Relaxed structures from a DFT study of an N dangling bond (backed by two Si) near the interface of Si2N2O on Si(001)

They can include metastable forms and reference structures, such as a clean host or a free molecule. Learned potentials proposed many of the starting structures, and made any amorphous part.

A periodic cell (H15N100O50Si322, net moment 1 μB), relaxed in HSE06:
487
Lattice="11.5491 11.5491 0 -11.5491 11.5491 0 -0.0578 0.2343 28.0609" pbc="T T T"
O -4.205 7.485 0.097
O 7.336 7.491 0.091
N -0.213 0.228 0.169
N -0.221 11.777 0.166
N -8.038 14.871 0.376
N 3.507 14.876 0.373
Si -2.045 3.917 0.73
Si -4.999 11.496 0.68
Si 6.546 11.499 0.678
Si -2.038 15.461 0.731
Si -5.665 7.633 0.862
Si 5.88 7.634 0.861
Si 1.356 7.753 0.908
Si -10.158 11.875 0.893
Si 1.382 11.881 0.892
Si 5.102 15.242 0.946
Si 1.366 19.314 0.909
Si -1.078 7.806 1.017
Si -1.842 11.653 0.981
Si 9.71 11.652 0.982
Si -6.444 15.239 0.952
Si -1.071 19.355 1.014
Si 2.086 4.015 1.147
Si 2.082 15.568 1.145
Si -9.652 9.804 2.045
Si 1.895 9.802 2.035
Si -1.927 5.868 2.101
Si -5.586 9.648 2.098
Si 5.961 9.649 2.096
Si -5.731 13.353 2.13
Si 5.818 13.357 2.127
Si -1.923 17.416 2.097
Si 5.587 5.715 2.197
Si 5.586 17.263 2.196
Si -2.013 2.063 2.254
Si -1.791 9.683 2.259
Si -2.014 13.61 2.257
Si -1.789 21.231 2.258
Si 1.678 2.079 2.414
Si 1.921 5.976 2.371
Si 1.676 13.632 2.414
Si 1.923 17.529 2.369
Si -7.649 9.759 3.38
Si 3.897 9.758 3.376
Si -3.908 5.815 3.458
Si -7.741 13.462 3.494
Si 3.807 13.463 3.491
Si -3.905 17.364 3.455
Si -0.073 5.773 3.607
Si -3.764 9.62 3.573
Si 7.785 9.62 3.569
Si 0.096 9.747 3.618
Si -3.915 13.539 3.601
Si 7.634 13.541 3.598
Si -0.071 17.325 3.605
Si 0.094 21.297 3.622
Si -0.183 2.041 3.746
Si 3.826 5.931 3.696
Si -0.183 13.59 3.748
Si 3.825 17.481 3.696
Si -3.875 3.938 4.905
Si -3.867 7.707 4.918
Si -0.015 7.765 4.919
Si -7.683 7.9 4.919
Si 3.864 7.9 4.917
Si -7.721 11.591 4.892
Si -3.848 11.581 4.916
Si 3.827 11.591 4.888
Si 7.701 11.581 4.912
Si -7.715 15.43 4.871
Si 3.834 15.43 4.87
Si -3.875 15.488 4.904
Si -3.866 19.256 4.915
Si -0.015 19.314 4.921
Si -0.035 0.075 5.017
Si -0.033 11.623 5.015
Si -0.069 3.944 5.055
Si -0.069 15.495 5.054
Si -2.004 3.936 6.342
Si 1.932 3.893 6.274
Si -5.781 7.804 6.303
Si -1.945 7.75 6.299
Si 1.923 7.786 6.274
Si 5.768 7.804 6.3
Si -9.623 11.619 6.3
Si -5.791 11.61 6.258
Si -1.968 11.594 6.336
Si 1.927 11.619 6.299
Si 5.758 11.61 6.255
Si 9.58 11.595 6.336
Si 1.931 15.443 6.274
Si -5.805 15.486 6.252
Si -2.004 15.486 6.34
Si 5.743 15.486 6.252
Si -1.945 19.3 6.299
Si 1.924 19.336 6.275
Si 1.939 5.827 7.613
Si 5.735 5.843 7.637
Si -5.788 13.559 7.611
Si 5.761 13.558 7.61
Si 1.939 17.376 7.614
Si 5.735 17.391 7.639
Si -1.962 5.842 7.692
Si -9.652 9.698 7.659
Si -5.787 9.725 7.667
Si -1.972 9.676 7.687
Si 1.898 9.698 7.658
Si 5.762 9.725 7.664
Si 9.577 9.676 7.686
Si -9.626 13.545 7.655
Si -1.966 13.544 7.667
Si 1.923 13.545 7.654
Si 9.582 13.544 7.669
Si -1.963 17.391 7.691
Si -0.018 2 8.997
Si -3.9 5.834 9.028
Si 0.01 5.8 8.983
Si 3.823 5.819 9.014
Si -7.721 9.716 9.021
Si -0.02 9.69 9.021
Si 3.829 9.716 9.019
Si -0.018 13.549 8.996
Si -7.701 13.572 8.995
Si -3.892 13.555 9.014
Si 3.847 13.572 8.994
Si 7.656 13.554 9.014
Si 0.01 17.349 8.982
Si -3.9 17.383 9.027
Si 3.823 17.367 9.015
Si -0.021 21.24 9.021
Si -3.891 9.721 9.055
Si 7.657 9.721 9.054
Si 0.005 7.722 10.322
Si 3.825 7.756 10.331
Si 0.004 19.27 10.321
Si 3.825 19.305 10.331
Si -0.018 0.093 10.364
Si -0.006 3.899 10.399
Si -3.905 7.765 10.359
Si 7.643 7.764 10.358
Si -0.018 11.642 10.363
Si -7.712 11.676 10.367
Si -3.889 11.668 10.408
Si 3.836 11.675 10.366
Si 7.658 11.667 10.408
Si -0.007 15.447 10.397
Si -7.733 15.455 10.417
Si -3.889 15.451 10.412
Si 3.816 15.454 10.416
Si 7.66 15.451 10.413
Si -1.935 7.729 11.635
Si -1.936 19.276 11.633
Si -5.829 7.728 11.706
Si 5.719 7.728 11.707
Si 1.917 7.759 11.693
Si -9.637 11.713 11.721
Si -1.935 11.654 11.726
Si 1.911 11.713 11.721
Si 9.612 11.654 11.725
Si 1.916 19.307 11.691
Si -1.939 3.893 11.762
Si 1.893 3.898 11.814
Si -5.822 11.677 11.772
Si 5.726 11.677 11.772
Si -5.817 15.432 11.79
Si -1.938 15.441 11.761
Si 1.893 15.447 11.813
Si 5.732 15.431 11.79
Si -1.923 9.655 12.947
Si -1.925 21.203 12.943
Si -9.644 9.741 12.95
Si -5.852 9.677 12.987
Si 1.905 9.742 12.952
Si 5.693 9.678 12.988
Si -1.976 5.86 13.056
Si 1.92 5.872 13.113
Si -5.806 17.367 13.111
Si -1.975 17.407 13.055
Si 1.919 17.42 13.112
Si 5.744 17.367 13.111
Si -1.896 1.981 13.175
Si -1.894 13.53 13.177
Si -9.662 13.544 13.26
Si 1.886 13.544 13.261
Si -5.83 13.56 13.253
Si 5.717 13.56 13.252
Si -3.88 9.544 14.204
Si 7.668 9.543 14.201
Si -7.777 9.695 14.334
Si 3.77 9.697 14.338
Si 0 9.828 14.279
Si -0.002 21.374 14.274
Si -0.058 5.995 14.385
Si -0.058 17.539 14.386
Si -3.876 5.78 14.462
Si 3.849 5.801 14.507
Si -3.819 13.49 14.523
Si 7.728 13.489 14.522
Si -3.876 17.329 14.46
Si 3.849 17.35 14.503
Si -0.036 2.04 14.686
Si -7.761 13.531 14.704
Si 3.786 13.532 14.705
Si -0.035 13.588 14.69
Si -3.891 11.368 15.592
Si 7.655 11.366 15.589
Si -3.947 7.752 15.728
Si 3.773 7.804 15.719
Si -0.022 8 15.666
Si -3.948 19.301 15.726
Si 3.773 19.351 15.716
Si -0.025 19.547 15.661
Si -0.004 4.193 15.842
Si -0.002 15.739 15.848
Si -3.741 3.892 15.894
Si -7.753 11.435 15.905
Si 3.793 11.438 15.911
Si -0.111 11.493 15.944
Si -3.737 15.444 15.893
Si -0.114 23.041 15.935
Si 3.807 4 16.08
Si 3.802 15.551 16.079
Si -1.994 8.227 16.909
Si -5.705 10.685 16.894
Si 5.842 10.686 16.893
Si -1.996 19.776 16.905
Si 1.852 7.865 17.084
Si -5.897 8.173 17.052
Si 5.653 8.172 17.053
Si 1.848 19.411 17.076
Si -9.724 11.099 17.25
Si -2.184 11.124 17.165
Si 9.362 11.12 17.159
Si -5.653 15.212 17.225
Si 5.889 15.213 17.224
Si -1.825 4.429 17.304
Si 1.795 4.641 17.318
Si 1.827 11.102 17.267
Si -1.824 15.979 17.309
Si 1.796 16.189 17.325
N 1.687 6.299 18.025
N 1.907 9.443 17.984
N -2.447 9.594 18.044
N 9.097 9.593 18.042
O -2.265 12.552 18.009
O 9.283 12.551 18.002
N 1.682 17.85 18.024
N 1.9 20.99 17.971
H -1.504 3.356 18.266
N -5.455 13.736 18.251
N 6.079 13.739 18.258
H -1.505 14.91 18.274
O -6.224 7.256 18.415
O 5.327 7.252 18.414
O 1.481 3.495 18.471
Si -1.776 6.586 18.46
O 1.497 15.045 18.484
Si -1.782 18.139 18.458
N -9.615 12.205 18.592
N 1.935 12.205 18.614
N -5.244 16.229 18.623
N 6.299 16.234 18.619
Si -5.388 12.042 18.725
Si 6.151 12.043 18.725
N -3.284 7.163 19.084
N -3.288 18.712 19.088
Si 1.724 2.203 19.405
Si 5.506 5.971 19.416
Si 1.726 13.755 19.428
Si 5.497 17.522 19.415
Si -3.243 8.856 19.472
Si 8.301 8.857 19.472
Si -2.7 13.006 19.493
Si 8.844 13.006 19.482
Si -4.905 14.798 19.502
Si 6.635 14.806 19.502
N -0.524 7.03 19.646
N -6.689 11.216 19.603
N 4.857 11.214 19.605
N -0.53 18.593 19.639
Si 1.123 6.544 19.682
Si 1.662 9.447 19.689
Si -8.233 11.892 19.697
Si 3.315 11.89 19.718
Si 1.114 18.105 19.678
Si 1.653 20.999 19.674
H -3.646 6.683 19.902
O -4.725 9.395 19.931
O 6.818 9.395 19.928
N -4.053 12.027 19.879
N 7.492 12.03 19.873
N -8.182 13.603 19.941
H -3.641 18.233 19.91
N 4.111 5.13 19.993
O 0.087 9.64 20.034
N 3.366 13.598 19.975
N -3.307 14.562 19.97
N 8.238 14.564 19.958
N 4.104 16.683 19.993
O 0.079 21.198 20.023
N 2.111 7.9 20.34
N 2.107 19.459 20.334
O -1.418 12.721 20.44
O 10.118 12.72 20.439
N -9.032 10.626 20.589
N 2.53 10.618 20.614
Si -7.43 14.963 20.634
Si -0.699 8.388 20.719
Si -6.029 10.02 20.748
Si 4.113 14.966 20.66
Si -0.703 19.948 20.716
N 1.359 5.295 20.778
O -5.286 6.472 20.82
Si 5.515 10.016 20.751
O -5.85 14.645 20.827
O 5.704 14.671 20.839
N 1.34 16.866 20.783
O -5.286 18.025 20.823
N 0.81 2.48 20.926
N -2.314 8.792 20.935
N 0.802 14.046 20.939
N -2.319 20.349 20.936
Si 3.01 5.464 21.247
Si 2.996 17.03 21.239
N -6.815 8.596 21.424
N 4.73 8.594 21.435
Si -0.705 2.067 21.582
Si -4.053 11.888 21.597
Si 7.491 11.889 21.589
Si -0.712 13.623 21.592
Si -3.116 3.261 21.671
Si -3.13 14.808 21.691
O -1.507 3.492 21.773
Si 1.353 3.882 21.784
Si 3.08 8.129 21.804
O -1.516 15.045 21.789
Si 1.338 15.455 21.789
Si 3.083 19.691 21.796
N 3.076 3.861 21.878
N 3.056 15.436 21.876
N -5.524 11.142 21.994
N 6.025 11.141 21.991
H -3.854 4.435 22.118
Si -5.642 7.449 22.097
Si 5.907 7.45 22.103
H -3.871 15.981 22.125
O -0.036 8.171 22.188
O -0.034 19.738 22.184
Si -9.128 10.792 22.261
Si 2.423 10.77 22.29
N -2.84 10.97 22.343
N 8.707 10.98 22.34
N 3.069 6.579 22.511
Si -2.863 9.29 22.476
Si 8.684 9.297 22.477
N -3.488 13.306 22.476
N 8.039 13.32 22.481
N 3.066 18.143 22.508
O -7.932 11.767 22.649
N -4.376 8.464 22.736
N 7.17 8.475 22.738
O 3.615 11.712 22.746
O -10.462 11.444 22.84
O 1.084 11.435 22.842
N 2.581 9.246 22.991
N -8.944 9.278 22.978
N -0.8 1.422 23.204
Si -6.43 11.894 23.21
Si 5.135 11.873 23.229
N -0.793 12.97 23.211
N 0.791 4.251 23.415
Si -2.407 12.264 23.402
Si 9.137 12.27 23.402
N -6.388 13.627 23.373
N 5.165 13.584 23.39
H 6.04 14.085 23.408
N 0.802 15.818 23.439
N -6.167 6.393 23.465
N 5.384 6.391 23.466
H -4.742 8.772 23.635
H 6.79 8.806 23.623
Si -0.462 8.064 23.747
Si -0.454 19.628 23.746
Si 0.806 1.098 23.889
O -3.607 6.049 23.874
N -1.819 9.124 23.914
Si 0.814 12.643 23.887
O -3.601 17.607 23.869
N -1.816 20.685 23.912
Si 3.779 5.98 23.99
N -1.031 6.493 23.954
N -9.378 13.704 23.976
N 2.197 13.687 23.961
Si 3.775 17.531 23.986
N -1.02 18.057 23.959
Si -7.712 14.175 24.309
Si 3.869 14.161 24.303
Si -0.248 5.085 24.398
N 3.493 15.873 24.439
Si -0.234 16.657 24.431
N 3.466 4.334 24.455
Si -5.027 5.979 24.62
Si 2.171 9.343 24.646
Si -5.02 17.534 24.618
Si 2.198 20.914 24.635
Si 1.86 3.72 24.702
Si 1.889 15.241 24.673
Si -2.35 5.937 24.839
N 0.867 8.191 24.845
N -6.143 11.409 24.807
N 5.415 11.363 24.827
Si -2.346 17.495 24.835
N 0.884 19.77 24.834
H -9.772 10.701 24.936
H 1.718 10.67 24.937
N -3.021 11.577 24.908
N 8.533 11.585 24.907
N -1.681 4.352 25.026
N -1.673 15.913 25.033
H -6.217 10.444 25.092
H 5.21 10.424 25.139
Si -2.338 10.044 25.277
Si 9.209 10.049 25.277
O 6.542 16.043 25.262
O -4.997 16.063 25.281
N 3.213 6.809 25.398
O -10.994 12.255 25.444
O 0.567 12.27 25.449
N 3.208 18.348 25.402
O -8.097 9.306 25.734
N 0.732 5.468 25.819
O -5.112 7.143 25.762
O 6.433 7.158 25.752
O 3.416 9.313 25.76
Si 1.518 6.959 25.857
N 0.686 17.08 25.871
Si 1.514 18.54 25.868
N -7.41 13.642 25.967
N 4.128 13.634 25.972
O -3.46 9.199 26.112
O 8.088 9.207 26.111
Si -6.121 12.546 26.086
Si 5.424 12.538 26.072
N -4.679 13.52 26.149
N 6.87 13.516 26.147
O -2.643 6.686 26.25
O -2.649 18.242 26.246
O -1.131 10.497 26.277
N -1.75 13.296 26.329
N 9.799 13.296 26.341
N 1.641 14.797 26.34
O -1.14 22.045 26.287
N 1.635 3.211 26.36
Si -3.284 12.541 26.37
Si 8.263 12.54 26.376
Si -1.786 3.44 26.458
Si -0.57 12.032 26.54
Si 10.977 12.028 26.546
Si -1.779 14.99 26.458
Si -3.85 7.718 26.604
Si -4.662 15.185 26.619
Si 6.881 15.178 26.617
Si -3.856 19.274 26.598
Si 3.545 19.505 26.647
Si 3.53 7.953 26.655
Si -8.597 13.976 27.157
Si 2.944 13.987 27.15
Si 0.809 4.403 27.262
Si 0.807 15.974 27.259
N -3.172 3.886 27.38
N 1.97 7.64 27.388
N -3.165 15.432 27.384
N 1.984 19.227 27.388
O -6.089 11.671 27.463
O 5.454 11.682 27.466
O -5.746 15.766 27.624
O 5.797 15.772 27.615
N -0.759 4.01 27.698
O -6.845 8.02 27.734
O 4.69 8.02 27.741
H -1.546 8.172 27.668
N -0.75 15.539 27.705
H -1.533 19.718 27.663
O -9.119 12.552 27.801
O 2.404 12.57 27.793
N -3.403 11.849 28.007
N 8.145 11.848 28.01

A periodic cell (H15N100O50Si322, charge -1), relaxed in HSE06:
487
Lattice="11.5491 11.5491 0 -11.5491 11.5491 0 -0.0578 0.2343 28.0609" pbc="T T T"
O -4.208 7.486 0.091
O 7.345 7.481 0.094
N -0.222 0.229 0.165
N -0.217 11.771 0.168
N -8.044 14.885 0.377
N 3.51 14.872 0.374
Si -5.01 11.505 0.642
Si -2.038 3.905 0.728
Si 6.548 11.497 0.673
Si -2.041 15.458 0.73
Si -5.667 7.635 0.854
Si 5.887 7.627 0.859
Si 1.368 7.769 0.913
Si -10.168 11.893 0.885
Si 1.381 11.879 0.895
Si -6.45 15.24 0.949
Si 5.105 15.24 0.941
Si 1.362 19.31 0.907
Si -1.07 7.806 1.014
Si -1.846 11.649 0.975
Si 9.707 11.652 0.976
Si -1.073 19.352 1.015
Si 2.079 4.022 1.141
Si 2.084 15.567 1.143
Si -9.653 9.811 2.032
Si 1.895 9.808 2.048
Si -1.921 5.864 2.093
Si 5.963 9.646 2.092
Si -5.59 9.658 2.077
Si -5.734 13.351 2.12
Si 5.819 13.356 2.125
Si -1.923 17.413 2.099
Si 5.587 5.712 2.198
Si 5.589 17.264 2.19
Si -2.016 2.058 2.258
Si -1.79 9.682 2.256
Si -2.015 13.607 2.255
Si -1.79 21.231 2.255
Si 1.676 2.088 2.414
Si 1.923 5.98 2.369
Si 1.675 13.633 2.414
Si 1.923 17.527 2.369
Si -7.649 9.761 3.369
Si 3.901 9.759 3.379
Si -3.904 5.814 3.451
Si -7.741 13.462 3.489
Si 3.807 13.463 3.49
Si -3.905 17.363 3.456
Si -0.071 5.776 3.605
Si -3.77 9.622 3.559
Si 7.785 9.619 3.568
Si 0.091 9.749 3.623
Si -3.92 13.539 3.594
Si 7.632 13.539 3.6
Si -0.071 17.324 3.606
Si 0.096 21.299 3.615
Si -0.183 2.041 3.747
Si 3.826 5.933 3.696
Si -0.185 13.59 3.747
Si 3.828 17.48 3.692
Si -3.875 3.939 4.902
Si -3.868 7.71 4.909
Si -0.016 7.766 4.92
Si -7.683 7.902 4.911
Si 3.865 7.9 4.918
Si -7.722 11.591 4.886
Si -3.85 11.581 4.909
Si 3.829 11.593 4.89
Si 7.7 11.58 4.914
Si -7.715 15.429 4.868
Si 3.835 15.43 4.869
Si -3.876 15.485 4.902
Si -3.866 19.256 4.915
Si -0.014 19.317 4.917
Si -0.034 0.075 5.015
Si -0.035 11.625 5.018
Si -0.069 3.946 5.053
Si -0.069 15.494 5.054
Si -2.004 3.938 6.34
Si 1.932 3.894 6.273
Si -5.782 7.805 6.297
Si -1.948 7.753 6.296
Si 1.923 7.787 6.275
Si 5.768 7.804 6.301
Si -9.622 11.619 6.298
Si -5.792 11.61 6.254
Si -1.971 11.595 6.335
Si 1.927 11.62 6.3
Si 5.758 11.611 6.258
Si 9.581 11.595 6.335
Si 1.932 15.443 6.273
Si -5.806 15.486 6.25
Si -2.005 15.486 6.34
Si 5.744 15.487 6.25
Si -1.944 19.301 6.298
Si 1.925 19.337 6.271
Si 1.939 5.827 7.613
Si 5.735 5.842 7.638
Si -5.789 13.558 7.609
Si 5.762 13.559 7.611
Si 1.939 17.377 7.612
Si 5.735 17.393 7.636
Si -1.964 5.844 7.69
Si -9.651 9.698 7.658
Si -5.787 9.725 7.663
Si -1.973 9.677 7.686
Si 1.898 9.699 7.659
Si 5.762 9.725 7.666
Si 9.577 9.677 7.687
Si -9.626 13.546 7.653
Si -1.968 13.544 7.668
Si 1.924 13.546 7.654
Si 9.583 13.545 7.667
Si -1.962 17.392 7.69
Si -0.018 2.001 8.997
Si -3.901 5.836 9.027
Si 0.009 5.802 8.982
Si 3.823 5.819 9.014
Si -7.72 9.717 9.019
Si -0.021 9.691 9.021
Si 3.829 9.716 9.021
Si -0.019 13.549 8.997
Si -7.702 13.573 8.994
Si -3.893 13.555 9.014
Si 3.848 13.573 8.995
Si 7.658 13.556 9.014
Si -3.9 17.384 9.027
Si 0.01 17.35 8.982
Si 3.823 17.369 9.013
Si -0.02 21.24 9.021
Si -3.892 9.722 9.054
Si 7.658 9.722 9.055
Si 0.004 7.722 10.322
Si 3.825 7.756 10.332
Si 0.005 19.271 10.322
Si 3.825 19.306 10.331
Si -0.018 0.094 10.364
Si -0.007 3.9 10.399
Si -3.905 7.766 10.36
Si 7.644 7.766 10.359
Si -0.018 11.643 10.364
Si -7.713 11.676 10.367
Si -3.89 11.668 10.408
Si 3.837 11.676 10.367
Si 7.66 11.668 10.409
Si -0.007 15.448 10.398
Si -7.734 15.455 10.417
Si -3.889 15.452 10.413
Si 3.816 15.455 10.416
Si 7.661 15.453 10.413
Si -1.935 7.729 11.637
Si -1.935 19.278 11.635
Si -5.83 7.729 11.707
Si 5.72 7.729 11.707
Si 1.917 7.759 11.694
Si -9.637 11.714 11.723
Si -1.936 11.654 11.727
Si 1.912 11.713 11.722
Si 9.614 11.655 11.728
Si 1.918 19.309 11.692
Si -1.938 3.894 11.763
Si 1.893 3.899 11.816
Si -5.823 11.678 11.773
Si 5.727 11.678 11.773
Si -5.817 15.432 11.791
Si -1.939 15.441 11.761
Si 1.894 15.448 11.814
Si 5.733 15.433 11.791
Si -1.924 9.655 12.949
Si -1.923 21.205 12.947
Si -9.643 9.743 12.953
Si -5.855 9.678 12.989
Si 1.905 9.742 12.954
Si 5.695 9.678 12.988
Si -1.974 5.861 13.06
Si 1.92 5.873 13.115
Si -5.806 17.369 13.112
Si -1.976 17.409 13.056
Si 1.921 17.422 13.113
Si 5.745 17.369 13.113
Si -1.894 1.982 13.179
Si -1.896 13.529 13.177
Si -9.662 13.545 13.263
Si 1.887 13.545 13.262
Si -5.832 13.56 13.254
Si 5.718 13.561 13.253
Si -3.882 9.545 14.206
Si 7.668 9.544 14.204
Si -7.777 9.698 14.34
Si 3.772 9.696 14.338
Si 0 9.827 14.28
Si 0.001 21.378 14.279
Si -0.056 5.993 14.392
Si -0.057 17.541 14.384
Si -3.876 5.783 14.465
Si 3.85 5.802 14.508
Si -3.82 13.487 14.524
Si 7.73 13.491 14.525
Si -3.876 17.328 14.463
Si 3.85 17.352 14.507
Si -0.035 2.041 14.692
Si -7.762 13.532 14.709
Si 3.788 13.532 14.706
Si -0.036 13.588 14.689
Si -3.896 11.366 15.596
Si 7.657 11.367 15.592
Si -3.951 7.755 15.732
Si 3.772 7.804 15.721
Si -0.025 8.001 15.669
Si -3.95 19.3 15.729
Si 3.775 19.354 15.721
Si -0.024 19.547 15.661
Si -0.003 15.74 15.843
Si -3.738 3.896 15.897
Si 0.001 4.192 15.853
Si -7.753 11.437 15.913
Si 3.795 11.437 15.91
Si -0.113 11.493 15.943
Si -3.742 15.441 15.894
Si -0.107 23.044 15.944
Si 3.807 4.003 16.082
Si 3.805 15.551 16.081
Si -1.998 8.232 16.913
Si -5.707 10.69 16.907
Si 5.844 10.685 16.896
Si -1.995 19.775 16.906
Si 1.849 7.865 17.086
Si -5.898 8.178 17.061
Si 5.651 8.168 17.06
Si 1.848 19.412 17.079
Si -2.189 11.124 17.169
Si 9.366 11.122 17.162
Si -5.656 15.211 17.231
Si 5.893 15.215 17.229
Si -1.824 4.434 17.31
Si 1.802 4.642 17.331
Si -9.718 11.107 17.27
Si 1.827 11.102 17.262
Si -1.827 15.976 17.303
Si 1.795 16.188 17.322
N 1.685 6.303 18.028
N 1.903 9.445 17.98
N -2.452 9.595 18.048
N 9.1 9.593 18.04
O -2.267 12.555 18.002
O 9.286 12.552 18.003
N 1.68 17.847 18.02
N 1.898 20.989 17.973
H -1.504 3.36 18.271
N -5.46 13.738 18.254
N 6.087 13.74 18.258
H -1.497 14.904 18.261
O 5.321 7.247 18.417
O -6.226 7.251 18.416
O 1.506 3.496 18.483
Si -1.781 6.594 18.464
O 1.493 15.041 18.475
Si -1.784 18.132 18.456
N -9.604 12.212 18.61
N 1.938 12.206 18.605
N -5.238 16.236 18.615
N 6.305 16.234 18.624
Si -5.394 12.045 18.742
Si 6.157 12.043 18.727
N -3.29 7.166 19.086
N -3.29 18.712 19.077
Si 1.742 2.209 19.433
Si 5.5 5.963 19.423
Si 1.728 13.754 19.422
Si 5.501 17.522 19.423
Si -3.253 8.86 19.483
Si 8.301 8.854 19.469
Si -2.698 13.007 19.491
Si 8.851 13.006 19.486
Si -4.898 14.805 19.5
Si 6.642 14.805 19.505
N -0.528 7.043 19.641
N -6.691 11.209 19.611
N 4.86 11.214 19.602
N -0.534 18.574 19.639
Si 1.116 6.552 19.686
Si 1.656 9.452 19.687
Si -8.232 11.883 19.732
Si 3.317 11.891 19.71
Si 1.113 18.093 19.679
Si 1.651 20.987 19.678
H -3.648 6.686 19.905
O -4.734 9.398 19.929
O 6.82 9.398 19.919
N -4.049 12.031 19.877
N 7.497 12.03 19.873
H -3.656 18.233 19.893
N 4.116 5.117 20.002
O 0.081 9.647 20.031
N -8.173 13.591 19.986
N 3.372 13.599 19.96
N -3.295 14.57 19.954
N 8.243 14.564 19.963
N 4.108 16.676 19.993
O 0.072 21.176 20.018
N 2.108 7.908 20.335
N 2.105 19.443 20.331
O -1.403 12.721 20.42
O 10.125 12.721 20.441
N -9.043 10.607 20.594
N 2.526 10.625 20.606
Si -0.703 8.396 20.723
Si 5.519 10.014 20.748
Si -7.414 14.94 20.701
Si 4.117 14.96 20.658
Si -0.709 19.93 20.716
N 1.342 5.311 20.784
O -5.286 6.475 20.828
Si -6.023 10.035 20.782
O -5.822 14.664 20.831
O 5.708 14.663 20.839
N 1.344 16.851 20.778
O -5.282 18.027 20.821
N 0.806 2.498 20.936
N -2.32 8.785 20.943
N 0.812 14.034 20.935
N -2.323 20.338 20.933
Si 3.003 5.465 21.237
Si 2.999 17.018 21.239
N -6.821 8.597 21.44
N 4.732 8.594 21.424
Si -0.7 2.066 21.59
Si -4.058 11.898 21.604
Si 7.498 11.885 21.59
Si -0.709 13.618 21.584
Si -3.112 3.258 21.678
Si -3.114 14.816 21.68
O -1.505 3.491 21.782
Si 1.342 3.902 21.803
Si 3.083 8.127 21.799
O -1.496 15.051 21.768
Si 1.342 15.442 21.788
Si 3.078 19.679 21.8
N 3.053 3.881 21.881
N 3.06 15.425 21.875
N 6.029 11.14 21.988
N -5.517 11.156 22.004
H -3.857 4.428 22.122
Si 5.904 7.447 22.104
Si -5.647 7.456 22.106
H -3.844 15.996 22.113
O -0.031 8.183 22.187
O -0.045 19.713 22.183
Si -9.133 10.762 22.273
Si 2.428 10.773 22.282
N -2.833 10.973 22.339
N 8.713 10.974 22.336
N 3.07 6.582 22.503
Si -2.868 9.296 22.483
Si 8.682 9.291 22.476
N -3.448 13.312 22.452
N 8.044 13.314 22.483
N 3.07 18.127 22.507
N -4.395 8.493 22.735
N 7.165 8.479 22.732
O -7.917 11.672 22.662
O 3.619 11.722 22.727
O -10.476 11.416 22.837
O 1.088 11.426 22.843
N -8.991 9.236 22.98
N 2.594 9.251 22.981
N -0.792 1.415 23.205
Si 5.136 11.875 23.224
Si -6.426 11.975 23.225
N -0.782 12.973 23.206
Si -2.399 12.268 23.395
Si 9.149 12.263 23.4
N -6.321 13.612 23.408
N 5.168 13.584 23.392
H 6.043 14.087 23.414
N 0.802 15.806 23.436
N 0.814 4.272 23.455
N -6.165 6.385 23.467
N 5.378 6.405 23.47
H -4.843 8.953 23.527
H 6.784 8.812 23.617
Si -0.454 8.072 23.749
Si -0.463 19.61 23.745
Si 0.831 1.087 23.879
O -3.597 6.056 23.866
N -1.817 9.124 23.914
Si 0.816 12.637 23.886
N -9.346 13.664 23.944
O -3.607 17.613 23.864
N -1.82 20.672 23.91
Si 3.771 5.967 23.987
N -1.013 6.496 23.954
N 2.198 13.683 23.964
Si 3.778 17.523 23.986
N -1.028 18.038 23.955
Si -7.586 14.16 24.255
Si 3.867 14.158 24.303
N 3.5 4.32 24.43
N 3.492 15.867 24.442
Si -0.242 16.639 24.424
Si -0.218 5.106 24.453
Si 1.926 3.643 24.648
Si -5.016 5.985 24.616
Si 2.198 9.351 24.638
Si -5.025 17.54 24.619
Si 2.174 20.896 24.635
Si 1.886 15.238 24.678
Si -2.338 5.941 24.831
N 0.876 8.222 24.845
N -6.149 11.355 24.806
N 5.412 11.361 24.821
Si -2.355 17.481 24.832
N 0.864 19.748 24.845
H -9.81 10.678 24.937
H 1.787 10.692 24.936
N -3.004 11.583 24.904
N 8.532 11.575 24.902
N -1.669 4.357 25.034
N -1.68 15.9 25.032
H -6.392 10.427 25.118
H 5.196 10.423 25.132
Si -2.337 10.046 25.276
Si 9.215 10.042 25.276
O 6.557 16.045 25.259
O -4.984 16.085 25.3
N 3.194 6.793 25.405
O -10.986 12.263 25.443
O 0.567 12.258 25.446
N 3.203 18.338 25.401
O 6.435 7.175 25.747
O -8.126 9.297 25.742
O 3.459 9.299 25.734
O -5.114 7.139 25.764
N 0.638 5.566 25.916
Si 1.503 6.995 25.883
N 0.692 17.054 25.859
Si 1.508 18.521 25.866
Si -6.123 12.557 26.013
N 4.129 13.629 25.972
N -7.414 13.661 25.973
O -3.452 9.201 26.117
O 8.103 9.205 26.125
Si 5.426 12.536 26.067
N 6.872 13.513 26.141
O -2.646 6.686 26.243
N -4.665 13.523 26.161
O -2.649 18.234 26.244
N 1.645 3.265 26.329
O -1.13 10.491 26.283
N -1.745 13.292 26.34
N 9.797 13.291 26.327
N 1.642 14.78 26.345
O -1.13 22.044 26.278
Si -3.287 12.541 26.365
Si 8.264 12.535 26.366
Si -1.778 3.435 26.458
Si -0.57 12.025 26.54
Si 10.982 12.03 26.535
Si -1.784 14.984 26.462
Si -3.85 7.721 26.596
Si 3.546 7.946 26.645
Si -4.664 15.179 26.619
Si 6.889 15.177 26.611
Si -3.85 19.27 26.598
Si 3.534 19.495 26.646
Si -8.595 13.999 27.133
Si 2.947 13.978 27.153
Si 0.803 4.426 27.255
Si 0.806 15.96 27.258
N -3.167 3.879 27.382
N 1.987 7.69 27.396
O -6.089 11.699 27.433
N -3.164 15.433 27.39
N 1.976 19.204 27.39
O 5.456 11.679 27.462
O -5.735 15.773 27.635
O 5.8 15.764 27.609
N -0.749 3.969 27.711
O -6.856 8.012 27.735
O 4.703 8.011 27.737
H -1.536 8.168 27.664
N -0.75 15.537 27.707
H -1.538 19.713 27.665
O -9.152 12.588 27.79
O 2.412 12.561 27.802
N -3.399 11.84 28.004
N 8.144 11.847 28.006
